Relaxed structures: Al0.4375Ga0.5625As/Al0.25Ga0.75As0.8125P0.1875 on GaAs0.25P0.75(001)

Each layer is strained to the substrate's lattice, and an alloy is one quasirandom cell.

Bulk Al0.4375Ga0.5625As, strained in its (001) plane (7 Al, 16 As and 9 Ga atoms), relaxed in r2SCAN+rVV10:
32
Lattice="7.7626 0 0 0 7.7626 0 0 0 11.6184" pbc="T T T"
Al 0 3.883 0.725
Ga 3.884 3.883 0.733
Al 0 7.761 0.725
Ga 3.884 7.761 0.733
As 1.937 0.002 2.181
As 5.826 0 2.184
As 1.939 3.879 2.178
As 5.825 3.881 2.182
Al 1.943 1.943 3.632
Ga 5.818 1.942 3.635
Ga 1.944 5.82 3.63
Ga 5.818 5.82 3.632
As 0.002 1.938 5.081
As 3.879 1.941 5.087
As 0 5.826 5.078
As 3.881 5.822 5.083
Al 7.761 -0.001 6.533
Ga 3.883 3.883 6.532
Ga 7.761 3.884 6.529
Ga 3.884 7.761 6.534
As 1.939 0.001 7.984
As 5.824 0.002 7.988
As 1.941 3.881 7.983
As 5.821 3.878 7.986
Al 1.942 1.94 9.438
Al 5.821 1.939 9.443
Al 1.94 5.823 9.434
Ga 5.818 5.821 9.438
As 0.001 1.94 10.893
As 3.881 1.942 10.897
As 0.001 5.822 10.889
As 3.878 5.821 10.894

Bulk Al0.25Ga0.75As0.8125P0.1875, strained in its (001) plane (4 Al, 13 As, 12 Ga and 3 P atoms), relaxed in r2SCAN+rVV10:
32
Lattice="7.7626 0 0 0 7.7626 0 0 0 11.4536" pbc="T T T"
Ga 3.891 0.004 0.717
Al 7.717 3.882 0.75
Al 7.757 7.76 0.699
Ga 3.924 3.875 0.763
As 1.933 0.011 2.161
As 5.833 0.008 2.161
As 1.933 3.868 2.154
P 5.827 3.872 2.161
Ga 5.82 5.778 3.544
Al 1.897 1.951 3.63
Ga 5.856 1.983 3.584
Ga 1.943 5.809 3.589
As 3.892 1.957 5.015
P 7.744 1.961 5.01
As 3.897 5.806 5.015
As 7.747 5.812 5.011
Ga 3.893 0.002 6.437
Al 7.754 0.049 6.392
Ga 7.719 3.845 6.442
Ga 3.927 3.879 6.482
As 1.931 0.007 7.862
As 5.835 0.004 7.865
As 1.934 3.875 7.861
P 5.83 3.874 7.863
Ga 1.944 1.949 9.315
Ga 5.82 1.982 9.266
Ga 1.937 5.814 9.305
Ga 5.827 5.778 9.257
As 3.898 1.956 10.739
As 7.747 1.956 10.735
As 3.899 5.804 10.737
As 7.746 5.805 10.733

A superlattice of the two layers (17 Al, 43 As, 31 Ga and 5 P atoms), relaxed in r2SCAN:
96
Lattice="7.7626 0 0 0 7.7626 0 0 0 34.6133" pbc="T T T"
Ga 3.899 0 0.746
Al 7.753 0.042 0.692
Al 0.001 3.839 0.703
Ga 3.886 3.879 0.756
As 1.928 0.012 2.161
As 5.841 0.007 2.187
As 1.928 3.869 2.178
As 5.839 3.874 2.183
Al 1.941 1.938 3.635
Ga 5.819 1.943 3.645
Ga 1.932 5.824 3.615
Ga 5.83 5.819 3.627
As 0.004 1.937 5.089
As 3.876 1.94 5.089
As 0.002 5.829 5.083
As 3.879 5.824 5.067
Al -0.001 0 6.539
Ga 3.883 3.888 6.529
Ga 7.761 3.886 6.532
Ga 3.885 7.757 6.533
As 1.941 0 7.987
As 5.823 0.002 7.991
As 1.943 3.882 7.985
As 5.82 3.879 7.989
Al 1.943 1.941 9.44
Al 5.819 1.939 9.448
Al 1.939 5.823 9.435
Ga 5.816 5.821 9.443
As 0.002 1.938 10.897
As 3.879 1.941 10.9
As 0.003 5.823 10.893
As 3.874 5.822 10.897
Al 0 3.884 12.345
Ga 3.885 3.884 12.352
Al 0.004 7.759 12.352
Ga 3.879 7.76 12.357
As 1.939 3.879 13.798
As 5.825 3.883 13.802
As 1.94 7.761 13.819
As 5.824 7.761 13.801
Ga 5.814 1.939 15.252
Al 1.942 1.951 15.26
Ga 1.949 5.808 15.267
Ga 5.81 5.823 15.255
As 3.882 1.95 16.711
As 7.758 1.952 16.702
As 3.888 5.814 16.731
As 7.753 5.812 16.702
Al 0.004 7.762 18.131
Ga 3.88 0.012 18.162
Ga 3.927 3.87 18.192
Al 7.715 3.882 18.168
As 1.927 0.014 19.608
As 5.836 0.007 19.588
As 1.929 3.866 19.58
P 5.831 3.872 19.588
Ga 5.856 1.982 21.014
Ga 1.942 5.805 21.022
Ga 5.82 5.778 20.974
Al 1.895 1.956 21.068
As 3.892 1.958 22.448
P 7.742 1.963 22.447
As 3.898 5.805 22.448
As 7.746 5.812 22.445
Al 7.755 0.049 23.827
Ga 3.894 0.002 23.873
Ga 7.719 3.847 23.878
Ga 3.929 3.88 23.919
As 1.93 0.008 25.299
As 5.837 0.004 25.301
As 1.935 3.876 25.298
P 5.832 3.874 25.3
Ga 5.821 1.982 26.703
Ga 1.935 5.814 26.746
Ga 5.828 5.777 26.695
Ga 1.943 1.951 26.754
As 3.899 1.959 28.176
As 7.746 1.958 28.176
As 3.899 5.803 28.176
As 7.744 5.803 28.174
Ga 3.898 0.005 29.603
Al 7.718 3.882 29.648
Al 7.755 7.76 29.59
Ga 3.923 3.874 29.661
As 1.936 0.012 31.037
As 5.833 0.007 31.056
As 1.932 3.867 31.057
P 5.827 3.871 31.062
Ga 5.818 5.779 32.443
Al 1.897 1.936 32.52
Ga 5.854 1.98 32.486
Ga 1.945 5.824 32.477
As 3.884 1.945 33.915
P 7.751 1.946 33.905
As 3.892 5.816 33.915
As 7.752 5.816 33.907
